Relaxed crystal structures

SrGa2O4 (Ama2), relaxed in HSE06:
{"group": "Ama2", "cell": {"a": 8.627, "b": 8.971, "c": 5.344}, "sites": [["Ga", "8c", 0.0528, 0.1771, 0], ["Sr", "4b", 0.25, 0.0095, 0.4572], ["O", "4a", 0, 0, 0.1513], ["O", "4b", 0.25, 0.2199, 0.1135], ["O", "8c", 0.0547, 0.1723, 0.6577]]}
